Relaxed structures from a DFT study of interstitial C at the coincidence interface of Al3Sc(111) with Si-terminated 3C-SiC(111)

They can include metastable forms and reference structures, such as a clean host or a free molecule. Learned potentials proposed many of the starting structures, and made any amorphous part.

A periodic cell (Al72C53Sc24Si52), relaxed in r2SCAN with the first 42 atoms held:
201
Lattice="11.5584 0 0 -5.7792 10.0099 0 -5.7792 3.3366 24.418" pbc="T T T"
Si -1.353 5.386 20.948
Si -3.546 7.731 20.938
Si -0.467 8.432 20.938
Si -5.741 10.021 20.948
Si -2.613 10.748 20.938
Si 0.468 11.504 20.948
Si 0.934 3.042 20.951
Si 4.047 3.822 20.981
Si -4.425 4.646 20.951
Si 1.764 6.127 20.981
Si -6.657 6.952 20.981
Si 2.645 9.213 20.951
Si -7.988 12.307 20.989
C -3.136 5.917 21.523
C -0.034 6.62 21.521
C -5.331 8.262 21.521
C -2.209 8.97 21.458
C 0.899 9.693 21.523
C -4.389 11.3 21.523
C -1.26 12.028 21.521
C -0.912 3.6 21.637
C 2.263 4.311 21.634
C -6.189 5.163 21.634
C 3.079 7.427 21.634
C -7.508 10.533 21.637
C -9.764 12.778 21.637
Sc -5.177 3.928 23.545
Al -2.055 3.921 23.535
Sc 0.688 4.052 23.545
Al -0.542 6.639 23.52
Al -5.061 8.692 23.52
Sc -7.916 8.92 23.545
Al -6.658 11.362 23.535
Al -9.471 11.628 23.535
Al -1.023 11.58 23.52
Al 3.391 4.073 23.639
Al -6.547 6.259 23.639
Al -3.393 6.317 23.55
Al 2.309 6.569 23.639
Al 0.681 9.271 23.55
Al -3.914 11.323 23.55
Sc -2.209 8.97 23.655
Sc 3.443 8.943 1.45
Al -5.16 8.95 1.437
Al -0.778 1.395 1.512
Al 2.118 1.39 1.452
Al 7.824 1.442 1.515
Al 5.01 1.459 1.451
Sc 0.695 3.86 1.463
Al 3.593 3.938 1.516
Al -2.207 3.98 1.52
Sc 6.482 4.019 1.466
Al -0.789 6.412 1.452
Al 2.064 6.395 1.512
Al -3.649 6.482 1.454
Al 4.958 6.482 1.515
Sc -2.24 8.944 1.491
Al 0.594 8.954 1.455
Al 0.63 2.239 3.838
Sc 3.519 2.236 3.822
Sc 9.291 2.249 3.807
Al 7.858 4.764 3.845
Al -2.267 7.243 3.847
Sc 0.601 7.244 3.817
Al 3.493 7.239 3.84
Sc 6.409 7.264 3.804
Al 4.944 9.749 3.828
Al -3.714 9.756 3.84
Al -0.823 9.756 3.844
Al 2.038 9.755 3.823
Al 6.401 2.259 3.853
Al -0.816 4.741 3.86
Al 2.074 4.739 3.859
Al 4.96 4.76 3.863
Al 3.481 10.567 6.137
Al -0.856 3.072 6.185
Al 2.04 3.073 6.222
Al 4.922 3.054 6.22
Al 7.805 3.055 6.181
Al 0.579 5.547 6.233
Sc -2.316 5.573 6.241
Sc 3.474 5.559 6.249
Al 6.362 5.558 6.208
Al 2.019 8.037 6.167
Al -3.745 8.066 6.201
Al -0.87 8.05 6.217
Al 4.939 8.057 6.159
Sc 0.578 10.535 6.223
Sc -5.162 10.582 6.184
Al -2.291 10.567 6.218
Al -0.886 1.363 8.448
Sc 3.448 8.848 8.423
Al 7.783 1.33 8.495
Al -2.356 3.875 8.53
Al -5.221 8.875 8.472
Al 4.916 1.341 8.604
Al 2.05 1.407 8.639
Sc 6.324 3.832 8.581
Sc 0.521 3.853 8.616
Al 3.452 3.88 8.629
Al -3.803 6.373 8.633
Al -0.909 6.356 8.639
Al 1.987 6.351 8.632
Al 4.904 6.374 8.591
Al 0.567 8.807 8.622
Sc -2.344 8.885 8.591
Al -6.913 9.597 10.615
Sc -2.316 2.132 10.724
Al 6.443 2.047 10.923
Al 3.432 7.139 10.947
Sc 3.631 2.242 11.019
Al -3.87 4.641 10.986
Al -1.035 4.635 10.967
Al 2.019 4.7 10.986
Al 4.874 4.76 10.967
Al -2.444 7.207 10.964
Sc -5.252 7.395 10.951
Al -0.787 9.617 10.963
Al 2.034 9.574 10.965
Al -3.642 9.872 10.995
Al 0.61 2.145 11.098
Sc 0.462 7.054 11.101
C -5.468 10.148 11.698
Si -2.162 2.353 13.417
Si 4.062 3.895 13.442
Si -1.248 5.389 13.438
Si 1.867 6.166 13.432
Si 4.92 6.944 13.437
Si -3.461 7.677 13.429
Si -0.409 8.585 13.424
Si 2.711 9.295 13.433
Si 0.505 11.625 13.446
Si 0.948 3.062 13.479
Si -4.362 4.641 13.458
Si -5.703 10.05 13.502
Si -2.675 10.781 13.457
C 4.473 2.077 14.023
C 0.071 6.733 13.969
C -5.268 8.215 14.027
C 7.607 2.864 14.108
C -0.814 3.62 14.107
C 2.284 4.382 14.07
C 5.392 5.158 14.069
C -3.021 5.908 14.076
C 3.16 7.469 14.059
C -2.182 9.002 14.066
C 0.933 9.823 14.065
C -7.486 10.533 14.081
C -4.394 11.304 14.161
Si 0.056 6.707 15.926
Si -5.283 8.205 15.949
Si -3.957 2.837 15.974
Si -0.842 3.611 15.975
Si 2.267 4.385 15.971
Si 5.376 5.14 15.966
Si -3.052 5.902 15.963
Si 3.163 7.459 15.959
Si -2.184 8.994 15.958
Si 0.935 9.788 15.956
Si -7.509 10.538 15.959
Si -4.402 11.31 16.009
Si -1.308 12.08 15.95
C -1.726 7.196 16.542
C 1.382 7.977 16.548
C -0.853 10.283 16.547
C 2.707 2.593 16.583
C 5.807 3.34 16.568
C -2.626 4.112 16.582
C 0.489 4.911 16.558
C 3.599 5.661 16.574
C -4.845 6.413 16.561
C -7.06 8.729 16.562
C -3.961 9.496 16.565
C 2.273 11.048 16.574
C -6.186 11.826 16.588
Si -1.749 7.187 18.442
Si -0.857 10.264 18.444
Si 2.706 2.576 18.471
Si 5.804 3.323 18.462
Si -2.64 4.1 18.465
Si 0.466 4.896 18.458
Si 3.588 5.651 18.471
Si -4.861 6.417 18.459
Si 1.363 7.956 18.453
Si -7.067 8.731 18.458
Si -3.967 9.498 18.452
Si 2.262 11.037 18.461
Si -6.2 11.816 18.468
C -3.537 7.695 19.037
C -0.411 8.46 19.034
C -2.633 10.79 19.039
C 0.907 3.102 19.067
C 4.036 3.857 19.087
C -4.428 4.6 19.066
C -1.324 5.382 19.054
C 1.808 6.157 19.08
C -6.644 6.931 19.081
C 2.716 9.237 19.064
C -5.748 10.029 19.056
C 0.489 11.535 19.053
C -7.976 12.319 19.093

A periodic cell (Al72C53Sc24Si52), relaxed in r2SCAN with the first 42 atoms held:
201
Lattice="11.5584 0 0 -5.7792 10.0099 0 -5.7792 3.3366 24.418" pbc="T T T"
Si -1.353 5.386 20.948
Si -3.546 7.731 20.938
Si -0.467 8.432 20.938
Si -5.741 10.021 20.948
Si -2.613 10.748 20.938
Si 0.468 11.504 20.948
Si 0.934 3.042 20.951
Si 4.047 3.822 20.981
Si -4.425 4.646 20.951
Si 1.764 6.127 20.981
Si -6.657 6.952 20.981
Si 2.645 9.213 20.951
Si -7.988 12.307 20.989
C -3.136 5.917 21.523
C -0.034 6.62 21.521
C -5.331 8.262 21.521
C -2.209 8.97 21.458
C 0.899 9.693 21.523
C -4.389 11.3 21.523
C -1.26 12.028 21.521
C -0.912 3.6 21.637
C 2.263 4.311 21.634
C -6.189 5.163 21.634
C 3.079 7.427 21.634
C -7.508 10.533 21.637
C -9.764 12.778 21.637
Sc -5.177 3.928 23.545
Al -2.055 3.921 23.535
Sc 0.688 4.052 23.545
Al -0.542 6.639 23.52
Al -5.061 8.692 23.52
Sc -7.916 8.92 23.545
Al -6.658 11.362 23.535
Al -9.471 11.628 23.535
Al -1.023 11.58 23.52
Al 3.391 4.073 23.639
Al -6.547 6.259 23.639
Al -3.393 6.317 23.55
Al 2.309 6.569 23.639
Al 0.681 9.271 23.55
Al -3.914 11.323 23.55
Sc -2.209 8.97 23.655
Al 4.996 1.502 1.444
Al -0.788 1.433 1.524
Al 2.097 1.429 1.463
Al 7.815 1.483 1.518
Sc 0.68 3.899 1.468
Al -2.221 4.024 1.527
Al 3.577 3.984 1.525
Sc 6.468 4.063 1.463
Al 2.054 6.438 1.513
Al -3.664 6.527 1.461
Al -0.803 6.452 1.457
Al 4.946 6.527 1.524
Al -5.17 8.996 1.453
Sc -2.252 8.988 1.491
Al 0.585 8.994 1.456
Sc 3.437 8.984 1.464
Sc 3.498 2.316 3.821
Al 6.377 2.341 3.842
Sc 9.264 2.325 3.822
Al 7.833 4.85 3.842
Al -2.295 7.324 3.846
Sc 0.587 7.326 3.821
Sc 6.374 7.353 3.83
Al -0.844 9.84 3.834
Al 2.025 9.835 3.843
Al 0.603 2.31 3.854
Al -0.835 4.819 3.865
Al 2.054 4.82 3.865
Al 4.936 4.847 3.868
Al 3.474 7.325 3.866
Al -3.747 9.838 3.854
Al 4.922 9.833 3.862
Al -0.892 3.179 6.196
Al 1.996 3.188 6.213
Al 4.884 3.175 6.218
Al 7.765 3.186 6.168
Sc -2.347 5.693 6.242
Al 0.553 5.687 6.223
Al 6.325 5.693 6.218
Al -3.796 8.184 6.216
Al -0.904 8.176 6.185
Al 2.006 8.181 6.209
Al 4.885 8.19 6.247
Al -2.338 10.69 6.209
Sc 0.535 10.676 6.202
Al 3.447 10.682 6.2
Sc 3.446 5.683 6.274
Sc -5.214 10.688 6.258
Al 7.749 1.529 8.475
Al -2.395 4.023 8.537
Sc -2.394 9.021 8.543
Al 0.491 8.961 8.526
Al -0.901 1.515 8.573
Al 1.968 1.547 8.63
Al 4.86 1.49 8.598
Sc 0.502 4.049 8.579
Al 3.409 4.018 8.614
Sc 6.275 4.011 8.571
Al -3.832 6.529 8.619
Al -0.936 6.528 8.613
Al 1.985 6.54 8.637
Al 4.874 6.555 8.64
Sc 3.405 9.052 8.611
Al -5.263 9.037 8.654
Al 1.615 10.053 10.669
Sc -2.428 2.337 10.762
Al -1.051 4.871 10.95
Al 1.97 4.926 10.941
Al -2.407 7.343 10.949
Al -0.985 9.826 10.929
Al -3.785 9.936 10.948
Al 6.245 2.337 10.965
Sc 3.403 2.38 10.97
Al 0.47 2.455 11.007
Al -3.892 4.803 10.978
Al 4.82 4.821 10.986
Al 3.519 7.246 11.014
Sc -5.191 7.382 11.026
Sc 0.52 7.362 10.969
Al -6.619 9.943 11.052
C 3.063 9.127 11.55
Si -2.142 2.279 13.433
Si 4.073 3.831 13.437
Si -1.24 5.327 13.448
Si 1.841 6.12 13.436
Si -3.426 7.629 13.426
Si -0.386 8.511 13.41
Si 2.801 9.216 13.415
Si -2.639 10.728 13.421
Si 0.534 11.585 13.441
Si 0.948 3.01 13.451
Si -4.339 4.59 13.458
Si 4.941 6.856 13.452
Si -5.713 9.956 13.474
C 4.494 2.021 14.036
C 0.067 6.67 14.015
C -5.244 8.142 14.017
C 0.993 9.759 14.003
C 7.627 2.814 14.118
C -0.801 3.554 14.107
C 2.284 4.329 14.056
C 5.409 5.089 14.075
C -3.005 5.86 14.082
C 3.175 7.406 14.058
C -2.158 8.961 14.054
C -7.479 10.474 14.106
C -4.392 11.234 14.087
Si 0.058 6.666 15.94
Si -5.268 8.161 15.946
Si -2.168 8.959 15.948
Si 0.961 9.744 15.928
Si -1.295 12.037 15.949
Si -3.946 2.798 15.98
Si -0.833 3.566 15.975
Si 2.269 4.343 15.961
Si 5.386 5.093 15.969
Si -3.042 5.865 15.966
Si 3.172 7.41 15.958
Si -7.492 10.495 15.973
Si -4.403 11.258 15.972
C -1.722 7.166 16.548
C 1.395 7.94 16.546
C -3.951 9.461 16.549
C -0.831 10.242 16.533
C 2.707 2.547 16.56
C 5.817 3.302 16.574
C -2.616 4.076 16.584
C 0.494 4.87 16.563
C 3.606 5.618 16.571
C -4.837 6.374 16.561
C -7.047 8.686 16.561
C 2.284 11.009 16.573
C -6.173 11.784 16.583
Si -1.747 7.168 18.444
Si -3.961 9.478 18.445
Si -0.845 10.239 18.436
Si 2.706 2.549 18.458
Si 5.809 3.3 18.464
Si -2.634 4.079 18.466
Si 0.47 4.872 18.459
Si 3.591 5.625 18.47
Si -4.856 6.395 18.46
Si 1.37 7.936 18.451
Si -7.059 8.705 18.458
Si 2.267 11.013 18.461
Si -6.191 11.792 18.466
C -3.534 7.679 19.036
C -0.405 8.442 19.033
C -2.626 10.769 19.03
C 0.912 3.081 19.065
C 4.036 3.835 19.083
C -4.424 4.581 19.067
C -1.32 5.365 19.055
C 1.812 6.138 19.079
C -6.641 6.91 19.081
C 2.722 9.218 19.063
C -5.742 10.009 19.054
C 0.494 11.515 19.053
C -7.97 12.299 19.09

A periodic cell (Al72C53Sc24Si52), relaxed in r2SCAN with the first 42 atoms held:
201
Lattice="11.5584 0 0 -5.7792 10.0099 0 -5.7792 3.3366 24.418" pbc="T T T"
Si -1.353 5.386 20.948
Si -3.546 7.731 20.938
Si -0.467 8.432 20.938
Si -5.741 10.021 20.948
Si -2.613 10.748 20.938
Si 0.468 11.504 20.948
Si 0.934 3.042 20.951
Si 4.047 3.822 20.981
Si -4.425 4.646 20.951
Si 1.764 6.127 20.981
Si -6.657 6.952 20.981
Si 2.645 9.213 20.951
Si -7.988 12.307 20.989
C -3.136 5.917 21.523
C -0.034 6.62 21.521
C -5.331 8.262 21.521
C -2.209 8.97 21.458
C 0.899 9.693 21.523
C -4.389 11.3 21.523
C -1.26 12.028 21.521
C -0.912 3.6 21.637
C 2.263 4.311 21.634
C -6.189 5.163 21.634
C 3.079 7.427 21.634
C -7.508 10.533 21.637
C -9.764 12.778 21.637
Sc -5.177 3.928 23.545
Al -2.055 3.921 23.535
Sc 0.688 4.052 23.545
Al -0.542 6.639 23.52
Al -5.061 8.692 23.52
Sc -7.916 8.92 23.545
Al -6.658 11.362 23.535
Al -9.471 11.628 23.535
Al -1.023 11.58 23.52
Al 3.391 4.073 23.639
Al -6.547 6.259 23.639
Al -3.393 6.317 23.55
Al 2.309 6.569 23.639
Al 0.681 9.271 23.55
Al -3.914 11.323 23.55
Sc -2.209 8.97 23.655
Al 5.036 1.491 1.446
Al -0.757 6.443 1.446
Al -3.62 6.518 1.45
Al -5.128 8.987 1.443
Al -0.745 1.424 1.516
Al 2.146 1.419 1.454
Al 7.853 1.475 1.516
Sc 0.726 3.889 1.458
Al -2.18 4.011 1.516
Al 3.622 3.968 1.512
Sc 6.509 4.053 1.458
Al 2.098 6.429 1.511
Al 4.989 6.52 1.509
Sc -2.208 8.976 1.488
Al 0.625 8.986 1.453
Sc 3.474 8.978 1.455
Al 0.688 2.297 3.835
Sc 3.58 2.298 3.817
Al 6.458 2.322 3.848
Sc 9.346 2.31 3.807
Al -0.755 4.805 3.843
Al 2.137 4.801 3.844
Al 5.017 4.826 3.849
Al 7.913 4.828 3.832
Al -2.207 7.311 3.84
Sc 0.667 7.309 3.813
Al 3.556 7.311 3.843
Sc 6.467 7.333 3.804
Al -3.657 9.82 3.839
Al -0.761 9.82 3.841
Al 2.103 9.82 3.833
Al 5.004 9.815 3.836
Al 5.003 3.145 6.223
Al -0.766 3.165 6.166
Al 2.13 3.161 6.204
Al 7.884 3.154 6.172
Sc 3.556 5.645 6.217
Sc -2.227 5.67 6.217
Al 0.667 5.654 6.2
Al 6.443 5.651 6.186
Al 2.123 8.146 6.197
Al -3.662 8.16 6.198
Al -0.77 8.15 6.204
Al 5.019 8.154 6.176
Sc 0.668 10.641 6.224
Sc -5.081 10.671 6.215
Al -2.208 10.659 6.208
Al 3.569 10.657 6.16
Al -0.725 1.526 8.499
Al 7.894 1.458 8.508
Al -2.246 4.001 8.498
Sc 0.643 4.035 8.55
Al 5.039 6.522 8.493
Sc 3.617 9.046 8.509
Al 2.151 1.537 8.629
Al 5.015 1.469 8.613
Al 3.564 4.03 8.647
Sc 6.435 3.953 8.577
Al -3.687 6.486 8.597
Al -0.795 6.498 8.595
Al 2.116 6.495 8.594
Al -5.079 9.035 8.573
Sc -2.222 8.989 8.555
Al 0.683 8.961 8.62
Sc -2.201 2.322 10.692
Al 3.429 7.441 10.775
Al 6.526 2.179 10.942
Al -0.932 4.822 10.923
Al -6.4 10.009 10.899
Sc 3.669 2.318 11.043
Al 0.675 2.46 10.977
Al -3.72 4.733 10.995
Al 5 4.758 11.034
Al 2.101 4.852 10.99
Sc 0.573 7.227 11.032
Al -2.3 7.311 10.952
Sc -5.09 7.414 10.966
Al -0.708 9.74 10.951
Al 2.226 9.796 10.987
Al -3.585 9.937 10.961
C 4.752 6.532 11.757
Si -2.209 2.281 13.4
Si -1.274 5.352 13.444
Si 1.824 6.134 13.431
Si -3.49 7.649 13.43
Si -0.445 8.533 13.43
Si -5.82 9.949 13.444
Si -2.727 10.716 13.433
Si 0.453 11.58 13.449
Si 0.893 3.024 13.451
Si 4.024 3.85 13.45
Si -4.393 4.603 13.47
Si 4.87 6.83 13.517
Si 2.659 9.237 13.462
C 4.415 2.023 14.013
C 0.034 6.692 13.999
C -5.317 8.145 14.021
C 7.568 2.816 14.101
C -0.856 3.571 14.094
C 2.239 4.34 14.066
C 5.371 5.079 14.131
C -3.046 5.877 14.075
C 3.12 7.426 14.09
C -2.217 8.963 14.065
C 0.885 9.778 14.073
C -7.56 10.486 14.102
C -4.474 11.232 14.073
Si 0.027 6.678 15.937
Si -5.31 8.174 15.944
Si -1.346 12.04 15.946
Si -3.989 2.8 15.972
Si -0.874 3.577 15.965
Si 2.233 4.353 15.964
Si 5.355 5.086 15.995
Si -3.078 5.875 15.965
Si 3.125 7.427 15.974
Si -2.212 8.964 15.959
Si 0.9 9.756 15.966
Si -7.544 10.501 15.971
Si -4.455 11.262 15.963
C -1.754 7.172 16.549
C 2.664 2.55 16.557
C 5.778 3.293 16.582
C -2.655 4.082 16.577
C 0.458 4.879 16.56
C 3.571 5.625 16.582
C -4.868 6.382 16.567
C 1.352 7.95 16.564
C -7.085 8.698 16.569
C -3.992 9.469 16.552
C -0.884 10.253 16.551
C 2.241 11.018 16.58
C -6.216 11.793 16.578
Si -1.767 7.171 18.445
Si -3.985 9.483 18.446
Si -0.875 10.245 18.447
Si 2.681 2.552 18.457
Si 5.786 3.296 18.468
Si -2.657 4.082 18.463
Si 0.447 4.876 18.457
Si 3.569 5.629 18.474
Si -4.876 6.401 18.462
Si 1.345 7.939 18.461
Si -7.081 8.711 18.461
Si 2.245 11.019 18.465
Si -6.215 11.797 18.463
C -3.551 7.684 19.037
C -0.426 8.446 19.038
C -2.65 10.774 19.036
C 0.892 3.085 19.064
C 4.017 3.836 19.084
C -4.443 4.583 19.067
C -1.339 5.368 19.054
C 1.793 6.141 19.083
C -6.658 6.914 19.084
C 2.703 9.222 19.066
C -5.761 10.015 19.055
C 0.474 11.515 19.059
C -7.988 12.304 19.091

A periodic cell (Al72C53Sc24Si52), relaxed in r2SCAN with the first 42 atoms held:
201
Lattice="11.5584 0 0 -5.7792 10.0099 0 -5.7792 3.3366 24.418" pbc="T T T"
Si -1.353 5.386 20.948
Si -3.546 7.731 20.938
Si -0.467 8.432 20.938
Si -5.741 10.021 20.948
Si -2.613 10.748 20.938
Si 0.468 11.504 20.948
Si 0.934 3.042 20.951
Si 4.047 3.822 20.981
Si -4.425 4.646 20.951
Si 1.764 6.127 20.981
Si -6.657 6.952 20.981
Si 2.645 9.213 20.951
Si -7.988 12.307 20.989
C -3.136 5.917 21.523
C -0.034 6.62 21.521
C -5.331 8.262 21.521
C -2.209 8.97 21.458
C 0.899 9.693 21.523
C -4.389 11.3 21.523
C -1.26 12.028 21.521
C -0.912 3.6 21.637
C 2.263 4.311 21.634
C -6.189 5.163 21.634
C 3.079 7.427 21.634
C -7.508 10.533 21.637
C -9.764 12.778 21.637
Sc -5.177 3.928 23.545
Al -2.055 3.921 23.535
Sc 0.688 4.052 23.545
Al -0.542 6.639 23.52
Al -5.061 8.692 23.52
Sc -7.916 8.92 23.545
Al -6.658 11.362 23.535
Al -9.471 11.628 23.535
Al -1.023 11.58 23.52
Al 3.391 4.073 23.639
Al -6.547 6.259 23.639
Al -3.393 6.317 23.55
Al 2.309 6.569 23.639
Al 0.681 9.271 23.55
Al -3.914 11.323 23.55
Sc -2.209 8.97 23.655
Al -0.745 1.41 1.518
Al 2.144 1.407 1.458
Al 5.038 1.477 1.452
Al 7.851 1.462 1.518
Sc 0.725 3.878 1.465
Al -2.183 4.001 1.52
Al 3.62 3.958 1.519
Sc 6.507 4.04 1.463
Al -0.761 6.43 1.451
Al 2.097 6.417 1.518
Al -3.623 6.502 1.462
Al 4.987 6.506 1.524
Al -5.13 8.973 1.452
Sc -2.212 8.962 1.493
Al 0.624 8.972 1.458
Sc 3.474 8.966 1.463
Al 0.684 2.27 3.846
Sc 3.58 2.273 3.824
Sc 9.344 2.282 3.804
Al 7.906 4.8 3.846
Sc 0.661 7.289 3.818
Sc 6.46 7.303 3.834
Al -0.765 9.794 3.85
Al 2.104 9.792 3.843
Al 6.459 2.3 3.856
Al -0.766 4.782 3.852
Al 2.131 4.778 3.865
Al 5.013 4.8 3.866
Al -2.215 7.286 3.854
Al 3.553 7.286 3.867
Al -3.662 9.796 3.853
Al 5.002 9.787 3.856
Al -0.785 3.121 6.161
Al 2.123 3.123 6.195
Al 5 3.089 6.227
Al 7.885 3.105 6.179
Sc -2.241 5.636 6.242
Al 0.66 5.634 6.2
Al 6.425 5.601 6.229
Al -3.664 8.136 6.228
Al -0.773 8.113 6.218
Al 2.13 8.108 6.215
Al 5.018 8.117 6.229
Sc -5.073 10.635 6.243
Al -2.199 10.637 6.219
Sc 0.67 10.593 6.233
Al 3.575 10.607 6.173
Sc 3.554 5.61 6.271
Al -0.768 1.45 8.483
Al 7.912 1.392 8.513
Al -2.279 3.962 8.509
Al 5.054 1.386 8.619
Sc 6.42 3.876 8.591
Sc 0.595 3.991 8.556
Al 5.001 6.437 8.649
Al -3.712 6.452 8.635
Al -0.818 6.471 8.619
Al 2.107 6.477 8.608
Al 0.701 8.901 8.642
Sc 3.632 8.944 8.583
Al -5.081 8.974 8.623
Sc -2.213 8.962 8.57
Al 2.146 1.466 8.687
Al 3.562 3.956 8.657
C 2.177 3.131 9.871
Sc -2.191 2.273 10.692
Al 6.587 2.096 10.946
Al -6.387 9.94 10.923
Al 0.667 2.412 11.017
Al -3.762 4.697 11.001
Al -0.945 4.795 10.951
Al 2.114 4.817 10.98
Al 5.026 4.782 11
Sc 0.638 7.159 11.031
Al 3.601 7.177 10.954
Al -2.314 7.257 10.96
Sc -5.142 7.359 11.02
Al -0.674 9.642 10.968
Al 2.284 9.694 11.006
Al -3.578 9.816 10.993
Sc 3.75 2.203 11.11
Si -2.204 2.303 13.397
Si 0.904 3.056 13.447
Si 4.017 3.885 13.441
Si 1.824 6.158 13.438
Si 4.875 6.915 13.439
Si -3.476 7.655 13.429
Si -0.431 8.545 13.427
Si -5.817 9.98 13.444
Si -2.733 10.713 13.438
Si 0.466 11.596 13.439
Si -4.39 4.621 13.455
Si -1.282 5.368 13.452
Si 2.656 9.268 13.458
C 4.417 2.046 13.984
C 0.033 6.706 14.005
C -5.303 8.175 14.005
C 7.57 2.837 14.103
C -0.847 3.59 14.092
C 2.245 4.367 14.069
C 5.357 5.133 14.065
C -3.051 5.888 14.082
C 3.125 7.45 14.075
C -2.209 8.969 14.068
C 0.887 9.799 14.079
C -7.558 10.505 14.107
C -4.472 11.253 14.077
Si 0.029 6.688 15.939
Si -5.31 8.184 15.94
Si -1.345 12.056 15.93
Si -3.985 2.816 15.969
Si -0.869 3.59 15.964
Si 2.236 4.367 15.965
Si 5.347 5.119 15.965
Si -3.077 5.884 15.968
Si 3.137 7.441 15.967
Si -2.209 8.972 15.959
Si 0.903 9.771 15.964
Si -7.543 10.516 15.972
Si -4.454 11.275 15.963
C -3.99 9.479 16.547
C -0.883 10.267 16.545
C 2.667 2.563 16.551
C 5.776 3.318 16.557
C -2.65 4.093 16.578
C 0.462 4.89 16.56
C 3.574 5.641 16.575
C -4.871 6.394 16.557
C -1.752 7.18 16.551
C 1.358 7.962 16.557
C -7.08 8.71 16.566
C 2.242 11.032 16.581
C -6.215 11.805 16.579
Si -1.766 7.178 18.446
Si -3.985 9.489 18.444
Si -0.875 10.255 18.443
Si 2.684 2.559 18.454
Si 5.785 3.309 18.456
Si -2.655 4.089 18.463
Si 0.45 4.883 18.458
Si 3.572 5.638 18.471
Si -4.877 6.407 18.457
Si 1.349 7.946 18.457
Si -7.079 8.719 18.46
Si 2.245 11.028 18.464
Si -6.214 11.805 18.463
C -3.552 7.688 19.034
C -0.424 8.453 19.034
C -2.649 10.78 19.034
C 0.894 3.091 19.063
C 4.018 3.843 19.08
C -4.443 4.59 19.063
C -1.337 5.373 19.054
C 1.795 6.147 19.081
C -6.657 6.92 19.082
C 2.705 9.229 19.065
C -5.76 10.02 19.055
C 0.474 11.526 19.054
C -7.987 12.31 19.091
